Relaxed surfaces of MoAl2 (Cmcm)

Miller indices refer to the conventional cell with roughly a = 3.7 Å, b = 13.4 Å, c = 3.7 Å. A slab's termination, or an adsorbate's site, needn't be the most stable one. Unless it was free, the lattice is the bulk crystal's, which may come from another functional.

A (131) slab with OH added as an adsorbate (Al32HMo16O), relaxed in RPBE with the first 24 atoms held:
50
Lattice="-3.9485 7.8003 0 -6.5814 -7.8003 0 0 0 21.5724" pbc="T T F"
Al -5.965 -3.216 5.865
Al -4.649 4.584 5.865
Al -7.278 -5.702 5.955
Al -5.962 2.098 5.955
Al -7.319 -0.666 6.087
Al -2.054 -0.666 6.087
Al -9.861 -0.645 6.072
Al -4.596 -0.645 6.072
Mo -8.635 -3.281 6.365
Mo -3.37 -3.281 6.365
Mo -8.606 1.973 6.366
Mo -3.341 1.973 6.366
Mo -5.934 0.408 8.237
Mo -0.67 0.408 8.237
Mo -5.838 -4.564 8.351
Al -7.267 -2.091 8.362
Al -2.002 -2.091 8.362
Al -4.639 -2.043 8.396
Al -7.143 2.949 8.435
Al -1.878 2.949 8.435
Mo -4.521 3.237 8.351
Al -3.323 5.757 8.396
Al -8.542 0.583 8.541
Al -3.277 0.583 8.541
Al -5.939 -6.099 10.52
Al -4.615 1.69 10.528
Al -6.016 -0.666 10.628
Al -0.751 -0.671 10.62
Al -4.579 -3.474 10.677
Mo -3.375 -0.968 10.701
Mo -8.636 -0.947 10.7
Al -3.246 4.306 10.72
Al -5.889 4.369 10.716
Al -7.223 -3.445 10.778
Mo -7.223 1.88 10.828
Mo -1.957 1.874 10.87
Mo -5.832 -2.2 12.709
Mo -9.82 0.316 12.683
Mo -4.564 0.295 12.697
Mo -4.503 5.589 12.702
Al -4.624 -4.854 13.006
Al -5.83 2.946 13
Al -7.168 -4.914 13.1
Al -1.946 0.128 13.053
Al -7.193 0.242 13.109
Al -3.286 2.892 13.112
Al -3.238 -2.315 13.201
Al -8.486 -2.173 13.163
O -1.927 2.796 14.486
H -1.918 3.48 15.179

A (131) slab with OH added as an adsorbate (Al32HMo16O), relaxed in RPBE with the first 24 atoms held:
50
Lattice="-3.9485 7.8003 0 -6.5814 -7.8003 0 0 0 21.5724" pbc="T T F"
Al -5.965 -3.216 5.865
Al -4.649 4.584 5.865
Al -7.278 -5.702 5.955
Al -5.962 2.098 5.955
Al -7.319 -0.666 6.087
Al -2.054 -0.666 6.087
Al -9.861 -0.645 6.072
Al -4.596 -0.645 6.072
Mo -8.635 -3.281 6.365
Mo -3.37 -3.281 6.365
Mo -8.606 1.973 6.366
Mo -3.341 1.973 6.366
Mo -5.934 0.408 8.237
Mo -0.67 0.408 8.237
Mo -5.838 -4.564 8.351
Al -7.267 -2.091 8.362
Al -2.002 -2.091 8.362
Al -4.639 -2.043 8.396
Al -7.143 2.949 8.435
Al -1.878 2.949 8.435
Mo -4.521 3.237 8.351
Al -3.323 5.757 8.396
Al -8.542 0.583 8.541
Al -3.277 0.583 8.541
Al -4.633 1.701 10.526
Al -5.933 -6.141 10.552
Al -4.58 -3.458 10.61
Al -6.012 -0.692 10.626
Al -0.754 -0.681 10.618
Al -7.21 -3.462 10.701
Mo -8.633 -0.971 10.739
Mo -3.376 -0.956 10.718
Al -3.264 4.308 10.667
Al -5.903 4.375 10.715
Mo -1.959 1.846 10.829
Mo -7.239 1.858 10.912
Mo -5.851 -2.287 12.686
Mo -4.519 0.332 12.692
Mo -4.52 5.608 12.693
Mo -9.878 0.317 12.796
Al -4.621 -4.703 12.894
Al -7.161 -4.906 12.999
Al -3.308 2.881 13.003
Al -5.84 2.972 12.983
Al -8.508 -2.459 13.097
Al -7.112 0.077 13.093
Al -1.942 0.212 13.148
Al -3.253 -2.236 13.235
O -8.399 0.554 14.389
H -8.562 -0.04 15.141
